Relaxed structures: Pm-3m CsPbBr3(100) on F-43m GaAs(100)

1 cell of CsPbBr3(100) on 2 of GaAs(100), with [001] along [001]; the film is strained by −3.9% and −3.9% in the plane and +1.4% along its normal. The learned potential PET-MAD placed the film on the substrate, for up to three pairs of terminations. DFT then relaxed up to 6 Å on each side of the interface, with the rest of the substrate held and the rest of the film rigid, and the same atoms of each slab alone.

The interface (16 As, 12 Br, 4 Cs, 16 Ga and 4 Pb atoms), relaxed in r2SCAN+rVV10:
52
Lattice="3.9949 3.9949 0 -3.9949 3.9949 0 0 0 57.6" pbc="T T F"
Ga -3.994 3.994 6.944
As -0.006 2.286 7.039
As -0.003 5.702 7.038
Ga 1.994 1.995 8.546
Ga 1.993 5.991 8.545
As -2 3.992 9.994
As 1.999 3.991 9.992
Ga 0 0 11.401
Ga 0 3.995 11.401
As 0 1.998 12.813
As 0 5.992 12.813
Ga -1.997 1.997 14.226
Ga 1.998 1.998 14.226
As -1.998 3.995 15.638
As 1.997 3.995 15.638
Ga 0 0 17.051
Ga 0 3.995 17.051
As 0 1.998 18.463
As 0 5.992 18.463
Ga -1.997 1.997 19.875
Ga 1.998 1.998 19.875
As -1.998 3.995 21.288
As 1.997 3.995 21.288
Ga 0.015 3.996 22.698
Ga 3.977 3.996 22.702
As -0.008 2.002 24.112
As -0.008 5.99 24.112
Ga -2.009 2.106 25.529
Ga -2.008 5.886 25.528
As 2.095 3.996 26.767
As -2.237 3.997 27.142
Ga 0.024 4.001 27.923
Pb 3.315 4.014 29.329
Br 0.698 2.42 29.941
Br 0.674 5.595 29.925
Br 3.125 4.016 32.639
Cs -0.93 4.025 32.985
Br 1.084 2.023 35.608
Pb 3.082 4.021 35.608
Br 1.084 6.018 35.608
Cs -0.913 4.021 38.59
Br 3.082 4.021 38.59
Br 1.084 2.023 41.571
Pb 3.082 4.021 41.571
Br 1.084 6.018 41.571
Cs -0.913 4.021 44.553
Br 3.082 4.021 44.553
Br 1.078 2.037 47.36
Br 1.072 6.009 47.36
Pb 3.083 4.028 47.674
Cs -0.913 4.024 49.951
Br 3.069 4.023 50.609

The strained slab of Pm-3m CsPbBr3(100) alone (12 Br, 4 Cs and 4 Pb atoms), relaxed in r2SCAN+rVV10:
20
Lattice="3.9949 3.9949 0 -3.9949 3.9949 0 0 0 34.56" pbc="T T F"
Pb 3.071 4.023 6.813
Br 1.071 2.025 7.315
Br 1.072 6.019 7.305
Br 3.069 4.019 9.73
Cs -0.919 4.019 9.85
Br 1.071 2.026 12.746
Pb 3.069 4.023 12.746
Br 1.071 6.021 12.746
Cs -0.926 4.023 15.728
Br 3.069 4.023 15.728
Br 1.071 2.026 18.71
Pb 3.069 4.023 18.71
Br 1.071 6.021 18.71
Cs -0.926 4.023 21.692
Br 3.069 4.023 21.692
Br 1.065 2.039 24.499
Br 1.059 6.012 24.498
Pb 3.07 4.03 24.812
Cs -0.926 4.026 27.089
Br 3.055 4.026 27.747

The interface (16 As, 12 Br, 4 Cs, 16 Ga and 4 Pb atoms), relaxed in r2SCAN+rVV10:
52
Lattice="3.9949 3.9949 0 -3.9949 3.9949 0 0 0 57.6" pbc="T T F"
Ga -3.994 3.994 6.89
As -0.006 2.286 6.985
As -0.003 5.702 6.984
Ga 1.994 1.995 8.492
Ga 1.993 5.991 8.491
As -2 3.992 9.94
As 1.999 3.991 9.938
Ga 0 0 11.347
Ga 0 3.995 11.347
As 0 1.998 12.76
As 0 5.992 12.76
Ga -1.997 1.997 14.172
Ga 1.998 1.998 14.172
As -1.998 3.995 15.584
As 1.997 3.995 15.584
Ga 0 0 16.997
Ga 0 3.995 16.997
As 0 1.998 18.409
As 0 5.992 18.409
Ga -1.997 1.997 19.822
Ga 1.998 1.998 19.822
As -1.998 3.995 21.234
As 1.997 3.995 21.234
Ga 0 3.996 22.641
Ga 0 0.007 22.652
As -0.001 2.009 24.055
As 0 5.99 24.054
Ga -1.993 5.984 25.479
Ga 1.992 5.983 25.48
As -2.271 4.005 26.97
As 2.27 4.005 26.971
Ga -0.001 3.816 27.399
Br -0.004 2.653 29.819
Cs -0.007 6.89 30.155
Pb -0.009 2.845 32.814
Br -2.002 4.847 32.95
Br 1.982 4.849 32.968
Br -0.011 2.853 35.799
Cs -0.011 6.848 35.799
Pb -0.011 2.853 38.781
Br -2.008 4.85 38.781
Br 1.987 4.85 38.781
Br -0.011 2.853 41.763
Cs -0.011 6.848 41.763
Pb -0.011 2.853 44.745
Br -2.008 4.85 44.745
Br 1.987 4.85 44.745
Cs -0.003 6.843 47.642
Br -0.014 2.849 47.757
Br -2.009 4.847 50.178
Br 1.988 4.85 50.171
Pb -0.006 2.855 50.685

The strained slab of Pm-3m CsPbBr3(100) alone (12 Br, 4 Cs and 4 Pb atoms), relaxed in r2SCAN+rVV10:
20
Lattice="3.9949 3.9949 0 -3.9949 3.9949 0 0 0 34.56" pbc="T T F"
Br -0.022 2.872 6.847
Cs -0.013 6.866 7.483
Pb -0.016 2.871 9.799
Br -2.015 4.867 10.037
Br 1.981 4.868 10.04
Br -0.016 2.867 12.866
Cs -0.016 6.862 12.866
Pb -0.016 2.867 15.848
Br -2.014 4.865 15.848
Br 1.981 4.865 15.848
Br -0.016 2.867 18.83
Cs -0.016 6.862 18.83
Pb -0.016 2.867 21.812
Br -2.014 4.865 21.812
Br 1.981 4.865 21.812
Cs -0.009 6.857 24.709
Br -0.019 2.863 24.824
Br -2.014 4.862 27.245
Br 1.982 4.865 27.238
Pb -0.012 2.869 27.752

The interface (16 As, 12 Br, 4 Cs, 16 Ga and 4 Pb atoms), relaxed in r2SCAN+rVV10:
52
Lattice="3.9949 3.9949 0 -3.9949 3.9949 0 0 0 60.48" pbc="T T F"
As 0.002 5.972 6.957
Ga -1.498 5.989 8.742
Ga 1.494 5.989 8.749
As -1.999 3.994 10.068
As 1.998 3.991 10.07
Ga 0 0.022 11.502
Ga -0.001 3.974 11.501
As 0 1.998 12.916
As 0 5.992 12.916
Ga -1.997 1.997 14.329
Ga 1.998 1.998 14.329
As -1.998 3.995 15.741
As 1.997 3.995 15.741
Ga 0 0 17.154
Ga 0 3.995 17.154
As 0 1.998 18.566
As 0 5.992 18.566
Ga -1.997 1.997 19.978
Ga 1.998 1.998 19.978
As -1.998 3.995 21.391
As 1.997 3.995 21.391
Ga 0 0 22.803
Ga 0 3.995 22.803
As 0.019 1.998 24.228
As -0.019 5.993 24.205
Ga 1.979 5.994 25.592
Ga -1.974 5.994 25.675
As -2.038 3.953 27.067
As 1.958 4.04 27.066
Ga -0.044 0.507 28.401
Ga -0.043 3.491 28.398
As 0.42 2.001 30.15
Pb -1.92 2.012 32.445
Br 3.929 3.96 33.083
Br -0.07 4.065 33.076
Br 1.96 6.01 35.488
Cs 1.919 2.022 35.608
Br -0.061 4.016 38.44
Br 3.934 4.016 38.44
Pb 1.936 6.014 38.44
Cs 1.936 2.019 41.422
Br 1.936 6.014 41.422
Br -0.061 4.016 44.404
Br 3.934 4.016 44.404
Pb 1.936 6.014 44.404
Cs 1.936 2.019 47.386
Br 1.936 6.014 47.386
Br -0.068 4.03 50.193
Br 3.921 4.008 50.193
Pb 1.937 6.021 50.506
Cs 1.936 2.022 52.783
Br 1.923 6.017 53.441
